Relaxed structures from a DFT study of an N vacancy near the interface of SiO2 on the polar faces of GaN

They can include metastable forms and reference structures, such as a clean host or a free molecule. Learned potentials proposed many of the starting structures, and made any amorphous part.

A periodic cell (Ga158H12N149O146Si66, charge +2, net moment 1 μB), relaxed in HSE06:
531
Lattice="11.0371 11.4701 0 -11.9201 11.4701 0 0.483 -0.349 25.1699" pbc="T T T"
N 2.295 8.862 0.442
N -3.024 7.218 0.503
N -9.177 8.845 0.461
N -3.465 18.68 0.508
N -6.894 11.115 0.623
N 4.583 11.123 0.609
N -2.106 4.192 0.701
N 3.216 5.742 0.716
N 0.113 6.489 0.715
N -6.072 8.012 0.705
N 5.403 8.02 0.692
N -2.544 15.665 0.718
N 2.775 17.206 0.734
N -0.325 17.957 0.741
N 1.001 3.474 0.848
N -0.778 9.573 0.828
N -3.768 10.35 0.848
N -5.677 16.359 0.762
N 5.799 16.359 0.753
N -1.215 21.04 0.834
N -1.175 1.194 0.909
N 7.713 10.358 0.852
N -10.034 11.935 0.852
N 1.437 11.942 0.857
N -1.619 12.671 0.922
N -4.731 13.4 0.915
N 6.745 13.403 0.903
N 0.559 14.949 0.871
N -7.82 14.196 0.977
N 3.656 14.201 0.979
Ga -1.232 7.744 1.248
Ga -7.41 9.348 1.234
Ga 4.063 9.358 1.218
Ga -3.473 5.444 1.258
Ga 1.872 7.071 1.26
Ga -4.286 8.547 1.33
Ga 7.191 8.552 1.322
Ga -10.453 10.094 1.323
Ga 1.017 10.1 1.316
Ga -3.913 16.913 1.274
Ga 1.436 18.534 1.287
Ga -1.671 19.213 1.262
Ga -2.512 2.44 1.432
Ga 2.753 4.002 1.433
Ga -0.364 4.747 1.355
Ga 4.987 6.211 1.371
Ga -5.168 11.585 1.391
Ga 6.306 11.592 1.383
Ga -8.209 12.357 1.363
Ga 3.267 12.362 1.355
Ga -2.955 13.913 1.448
Ga -0.805 16.218 1.382
Ga 4.548 17.675 1.385
Ga 0.557 1.708 1.493
Ga -2.035 10.895 1.49
Ga 9.448 10.895 1.494
Ga 0.112 13.182 1.509
Ga -6.052 14.66 1.53
Ga 5.428 14.664 1.528
Ga 2.312 15.473 1.456
N 1.884 7.051 3.244
N -1.244 7.778 3.239
N -7.405 9.314 3.235
N 4.077 9.323 3.218
N -0.348 4.727 3.314
N -3.438 5.501 3.253
N 4.972 6.261 3.312
N -4.307 8.535 3.283
N 7.178 8.538 3.279
N 1.006 10.074 3.279
N 6.295 11.596 3.344
N -8.255 12.36 3.34
N 3.222 12.365 3.336
N -0.788 16.199 3.341
N -3.872 16.971 3.27
N 4.524 17.727 3.328
N 1.44 18.516 3.269
N -1.681 19.248 3.255
N 0.569 21.539 3.289
N 0.57 1.68 3.414
N 2.751 3.982 3.367
N -2.079 10.845 3.415
N 9.406 10.849 3.418
N -5.185 11.588 3.351
N 0.127 13.154 3.432
N -2.985 13.914 3.402
N 8.495 13.913 3.385
N -6.068 14.664 3.444
N 5.41 14.667 3.442
N 2.308 15.454 3.391
Ga 3.199 5.774 3.936
Ga 0.104 6.525 3.891
Ga -2.987 7.262 3.931
Ga -6.081 8.048 3.929
Ga 5.397 8.054 3.909
Ga 2.333 8.819 3.919
Ga -0.753 9.54 3.935
Ga -0.335 17.996 3.916
Ga -3.425 18.738 3.936
Ga 1.89 20.281 3.945
Ga -1.191 21.015 3.947
Ga -1.204 1.178 4.012
Ga 0.982 3.478 3.985
Ga -2.121 4.246 3.951
Ga -5.179 5.001 3.98
Ga -3.859 10.312 3.966
Ga 7.621 10.322 3.957
Ga -6.952 11.075 3.961
Ga 4.529 11.084 3.953
Ga -10.024 11.849 3.96
Ga 1.457 11.848 3.958
Ga -1.648 12.637 4.016
Ga -4.749 13.368 4.003
Ga 6.734 13.376 4.002
Ga -7.855 14.152 3.995
Ga 3.628 14.153 4.002
Ga 0.542 14.948 4.011
Ga -2.557 15.713 3.971
Ga -5.622 16.47 3.971
Ga 2.756 17.247 3.969
N 0.978 3.461 5.918
N -2.129 4.247 5.904
N 3.211 5.761 5.885
N 0.108 6.519 5.866
N -2.994 7.273 5.896
N -6.078 8.042 5.906
N 5.406 8.049 5.888
N 2.334 8.824 5.883
N -0.75 9.548 5.891
N -3.865 10.313 5.924
N 7.616 10.327 5.915
N -6.958 11.075 5.929
N 4.528 11.088 5.921
N -10.043 11.848 5.915
N 1.439 11.844 5.914
N -4.77 13.374 5.942
N 6.713 13.387 5.94
N -7.862 14.158 5.949
N -2.561 15.709 5.935
N -5.635 16.468 5.925
N 5.837 16.473 5.931
N 2.754 17.238 5.924
N -0.337 17.988 5.899
N -3.428 18.749 5.913
N 1.883 20.278 5.916
N -1.191 21.024 5.907
N -1.655 12.619 5.965
N 9.827 12.638 5.96
N 3.617 14.161 5.955
N 0.533 14.932 5.951
Ga 0.577 1.672 6.549
Ga 2.729 3.991 6.535
Ga -0.352 4.729 6.513
Ga 4.962 6.271 6.549
Ga 1.884 7.034 6.483
Ga -1.229 7.783 6.523
Ga 7.163 8.557 6.538
Ga -2.085 10.802 6.53
Ga 9.395 10.827 6.523
Ga -8.288 12.356 6.545
Ga 3.192 12.36 6.546
Ga 0.132 13.127 6.544
Ga -3.003 13.901 6.513
Ga 8.478 13.926 6.521
Ga -6.083 14.677 6.536
Ga 5.398 14.686 6.549
Ga -1.658 19.261 6.541
Ga -3.448 5.507 6.582
Ga -4.313 8.536 6.562
Ga -7.393 9.298 6.579
Ga 4.09 9.311 6.555
Ga 0.995 10.072 6.554
Ga -5.189 11.584 6.556
Ga 6.295 11.603 6.552
Ga 2.297 15.46 6.556
Ga -0.786 16.208 6.551
Ga -3.889 16.975 6.563
Ga 4.516 17.736 6.581
Ga 1.426 18.498 6.553
Ga 0.561 21.55 6.567
N 1.906 7.035 8.413
N -3.029 13.89 8.445
N 8.456 13.927 8.45
N 0.588 1.665 8.509
N 2.699 4.002 8.478
N -0.361 4.708 8.46
N -3.477 5.504 8.549
N 4.973 6.268 8.524
N -1.24 7.785 8.481
N -4.313 8.54 8.529
N 7.17 8.566 8.516
N 4.106 9.31 8.539
N 0.994 10.075 8.534
N -2.07 10.784 8.485
N 9.407 10.821 8.473
N -5.186 11.586 8.517
N 6.301 11.608 8.515
N -8.295 12.362 8.501
N 3.182 12.363 8.503
N 0.139 13.108 8.502
N -6.091 14.687 8.493
N 5.38 14.693 8.501
N 2.264 15.469 8.502
N -0.798 16.186 8.529
N 1.409 18.492 8.511
N -1.675 19.271 8.521
N 0.564 21.558 8.54
N -7.392 9.291 8.563
N -3.907 16.975 8.552
N 4.501 17.728 8.553
Ga 0.136 6.51 8.98
Ga -1.675 12.611 8.986
Ga 9.805 12.654 8.99
Ga -7.895 14.189 9.036
Ga -2.131 4.222 9.112
Ga 3.187 5.764 9.143
Ga 2.309 8.781 9.115
Ga -3.833 10.319 9.149
Ga 7.655 10.352 9.139
Ga -6.962 11.11 9.116
Ga 4.529 11.127 9.107
Ga -4.786 13.388 9.108
Ga 6.705 13.419 9.116
Ga 3.597 14.186 9.061
Ga 0.538 14.883 9.135
Ga -2.588 15.649 9.058
Ga -0.352 17.996 9.123
Ga -3.439 18.767 9.086
Ga 0.954 3.457 9.162
Ga -2.992 7.273 9.185
Ga -6.045 8.01 9.204
Ga 5.436 8.027 9.173
Ga -0.749 9.523 9.188
Ga 1.448 11.841 9.202
Ga -10.034 11.863 9.209
Ga -5.683 16.441 9.198
Ga 5.796 16.447 9.236
Ga 2.733 17.229 9.207
Ga 1.852 20.255 9.164
Ga -1.19 21.049 9.18
N 0.205 6.514 10.847
N -1.715 12.62 10.866
N 9.768 12.689 10.868
N -7.948 14.226 10.922
N 3.528 14.217 10.952
N -2.617 15.619 11.015
N -2.148 4.217 11.053
N 3.215 5.759 11.066
N 2.353 8.782 11.063
N -3.768 10.348 11.099
N 7.729 10.367 11.095
N -6.98 11.118 11.102
N 4.521 11.141 11.102
N -4.826 13.392 11.069
N 6.665 13.427 11.067
N 2.712 17.221 11.144
N -0.412 17.959 11.079
O -3.531 18.753 11.062
N 1.873 20.233 11.129
N 0.882 3.435 11.189
N -2.993 7.266 11.164
N -6.028 8.034 11.224
N 5.47 8.053 11.206
N -0.698 9.468 11.244
N 0.448 14.829 11.164
N -5.694 16.414 11.248
N -1.133 21.057 11.165
N 1.474 11.848 11.256
N -10.008 11.886 11.267
N 5.742 16.421 11.253
Ga 4.093 9.336 11.447
Ga -0.857 16.163 11.394
Ga -7.394 9.309 11.464
Ga -0.398 4.841 11.583
Ga -1.967 10.869 11.642
Ga 9.525 10.957 11.638
Ga -3.031 13.814 11.636
Ga 8.458 13.904 11.646
Ga 0.418 1.588 11.678
Ga -1.152 7.58 11.653
Ga -5.164 11.587 11.687
Ga 6.338 11.643 11.683
Ga -8.202 12.504 11.713
Ga 3.279 12.499 11.703
Ga -0.03 12.982 11.681
Ga -6.228 14.554 11.678
Ga 5.262 14.585 11.732
Ga -3.9 16.889 11.657
Ga 2.696 3.995 11.759
Ga -3.487 5.452 11.762
Ga 1.873 6.987 11.752
Ga 2.248 15.432 11.8
Ga 4.892 6.259 11.893
Ga -4.236 8.602 11.874
Ga 7.187 8.686 11.886
Ga 1.09 10.014 11.91
Ga -10.4 10.066 11.925
Ga 1.385 18.444 11.864
Ga -1.605 19.285 11.922
Ga 4.44 17.727 11.958
O -0.866 6.047 13.036
O -0.944 11.806 13.139
O 10.528 11.851 13.155
O -7.132 13.41 13.164
O 4.464 13.557 13.224
H 2.726 3.945 13.289
H 1.676 6.929 13.271
H 2.187 15.312 13.327
O -3.125 17.161 13.25
O 6.226 11.289 13.422
O -5.233 11.363 13.449
O -2.918 13.519 13.425
O 8.494 13.484 13.412
H 1.105 18.356 13.373
O -3.307 5.32 13.552
O 1.589 9.819 13.64
O 4.854 6.316 13.712
O 7.434 8.944 13.673
O -4.088 8.963 13.658
O -10.009 9.807 13.684
O 4.335 17.87 13.781
Si -1.89 5.606 14.233
Si -2.062 12.403 14.217
Si 9.401 12.447 14.229
Si -4.378 10.38 14.387
Si 7.116 10.381 14.39
O -2.94 11.131 14.702
O 8.542 11.146 14.723
Si -2.79 16.869 14.75
O 3.248 8.07 14.83
Si -7.033 13.77 14.758
Si 4.554 13.909 14.831
O -5.81 14.866 14.793
Si -9.077 9.484 14.944
Si 2.458 9.484 14.939
O 5.63 15.136 14.925
O 2.626 19.489 14.909
O -1.35 4.293 14.98
Si 3.992 6.654 15.029
O -7.845 10.539 14.952
O 3.618 10.619 15.042
O -1.739 15.699 14.975
Si 3.476 18.131 15.12
O -1.867 6.871 15.242
O 2.873 5.494 15.296
O -8.426 14.384 15.279
O 2.392 16.92 15.305
O -2.129 18.288 15.32
O -0.889 1.729 15.449
O -1.285 13.122 15.437
O 3.1 14.363 15.382
O 0.978 3.558 15.687
O -5.305 10.265 15.722
O 6.193 10.259 15.727
O 5.052 12.674 15.733
O 0.566 14.955 15.719
O -4.12 16.712 15.673
O -6.585 12.612 15.765
Si -0.589 3.251 15.941
Si 2.504 4.037 15.899
Si -0.984 14.622 15.947
O -4.097 5.884 16.042
Si -6.708 11.015 16.007
Si 4.82 11.093 16.017
Si 2.083 15.479 15.958
Si -5.05 15.422 16.1
Si 6.349 15.83 16.203
O 1.578 9.48 16.28
O -9.852 9.64 16.346
O 4.959 6.761 16.367
Si -2.948 6.999 16.423
O -6.707 6.81 16.528
O -3.252 8.583 16.647
Si -2.742 18.87 16.63
O 8.57 8.833 16.661
O -4.061 14.361 16.792
O 7.472 14.817 16.761
O -0.916 9.871 16.874
O -1.222 21.715 16.933
O -6.137 15.904 17.176
O 5.201 15.973 17.34
O -1.118 3.383 17.484
O 2.693 4.113 17.477
Si 0.559 9.566 17.507
Si -2.396 9.671 17.509
O -7.18 10.747 17.526
O 4.376 10.843 17.545
O -1.578 14.763 17.46
O 2.188 15.635 17.537
Si 9.232 10.058 17.563
Si 0.199 21.2 17.581
Si 5.392 5.926 17.687
O -3.268 11.02 17.736
O 8.19 11.241 17.746
O -2.344 6.542 17.849
Si 4.844 17.471 17.863
O -2.619 18.022 17.921
Si -2.639 3.306 18.096
Si -3.076 14.545 18.082
O 0.577 8.157 18.323
O 0.049 19.707 18.251
O 6.748 6.48 18.437
O 1.006 10.783 18.498
O -4.863 6.528 18.675
O -10.383 10.822 18.679
O 4.208 5.826 18.764
Si 2.878 4.885 18.864
O -3.532 15.858 18.94
Si 2.329 16.394 18.936
O 3.636 17.356 18.927
O -2.059 9.185 19.02
O 9.523 9.438 19.019
O -3.255 13.272 19.031
O 8.134 13.457 18.978
Si -3.736 17.45 19.005
O -3.094 4.484 19.109
Si -3.325 6.084 19.058
Si -6.972 11.262 19.051
Si 4.504 11.337 19.08
Si -3.839 11.756 19.08
Si 7.618 11.95 19.125
O 1.608 5.821 19.193
O -5.431 11.721 19.169
O 1.043 17.357 19.195
O 6.046 11.78 19.274
O -7.851 12.605 19.299
O 3.623 12.683 19.288
Si 1.064 7.289 19.607
Si 0.533 18.844 19.571
O 3.11 3.694 19.905
O -7.378 10.022 20.037
O 4.059 10.087 20.036
Si 0.809 11.354 20.011
O 2.489 15.179 19.969
Si -10.592 11.421 20.182
O 1.252 12.897 20.215
O 1.746 19.662 20.228
O 1.738 1.507 20.306
O 2.314 8.072 20.26
Si -8.672 13.609 20.285
Si 2.72 13.612 20.28
O -2.85 6.732 20.445
Si -1.96 10.092 20.366
Si 9.534 10.224 20.448
O -3.288 11.005 20.407
O -0.741 11.147 20.392
O 8.275 11.223 20.419
O -3.341 18.117 20.401
O -0.182 7.053 20.642
O 10.837 11.152 20.62
O -0.735 18.647 20.581
Si -8.556 9.423 20.988
Si 2.896 9.41 20.959
O 1.702 10.497 21.042
O -9.628 10.618 21.182
Si -1.628 7.365 21.301
Si -2.176 18.862 21.276
O -1.8 8.964 21.49
O -2.459 20.448 21.451
O -7.864 13.702 21.669
O 3.514 13.682 21.679
O 4.909 11.53 22.347
O -6.559 11.514 22.369
O -8.212 8.882 22.48
O 3.251 8.967 22.486
O -1.805 6.75 22.815
Si -7.062 12.955 22.833
Si 4.381 12.961 22.818
O -2.301 18.231 22.775
O -5.744 8.956 23.435
O 5.735 8.964 23.415
O 4.936 4.494 23.506
O -0.414 4.594 23.549
O 1.143 7.644 23.509
O 4.492 15.968 23.506
O 0.698 19.108 23.526
O -1.689 2.234 23.618
O -3.113 4.415 23.638
O 2.337 5.039 23.559
O -5.862 13.717 23.616
O -2.136 13.725 23.627
O 5.587 13.723 23.59
O -0.874 16.099 23.556
O 1.896 16.503 23.579
O 1.118 1.153 23.733
O -4.497 6.573 23.661
O 6.963 6.569 23.655
O -3.552 15.916 23.658
O 4.268 6.922 23.807
O -3.141 8.646 23.799
O 8.325 8.631 23.834
Si 2.291 8.71 23.789
Ga -5.873 10.692 23.807
O -1.573 10.669 23.849
Ga 5.593 10.703 23.785
O 9.898 10.651 23.828
O -4.135 11.227 23.831
O 7.34 11.217 23.821
O 0.671 12.666 23.753
O 3.831 18.386 23.833
Si 1.876 20.147 23.803
Ga 0.774 5.895 23.924
Si -2.942 7.061 23.928
O -9.788 10.182 23.893
O 1.632 10.204 23.887
O -8.229 12.526 23.944
Si -3.402 18.513 23.935
Si -1.685 3.771 24.046
O 3.246 12.508 23.954
Ga -5.312 15.487 23.984
Ga 6.165 15.482 23.97
Ga 0.342 17.363 23.955
Ga -0.627 0.89 24.106
Si 3.781 5.389 24.089
Si -5.739 7.554 24.106
Si 5.729 7.565 24.092
Ga -1.075 12.379 24.116
Si -2.127 15.259 24.064
Si 3.342 16.853 24.108
Si -3.035 10.169 24.251
Si 8.437 10.163 24.255
Si -9.596 11.739 24.26
Si 1.861 11.753 24.268
H 1.496 3.073 24.996
H -0.35 9.349 24.984
H 7.194 13.023 25.048
H 1.055 14.544 25.02
H -0.786 20.809 24.989
H -4.28 13.018 25.061
H -7.255 13.862 25.134
H 4.215 13.875 25.134
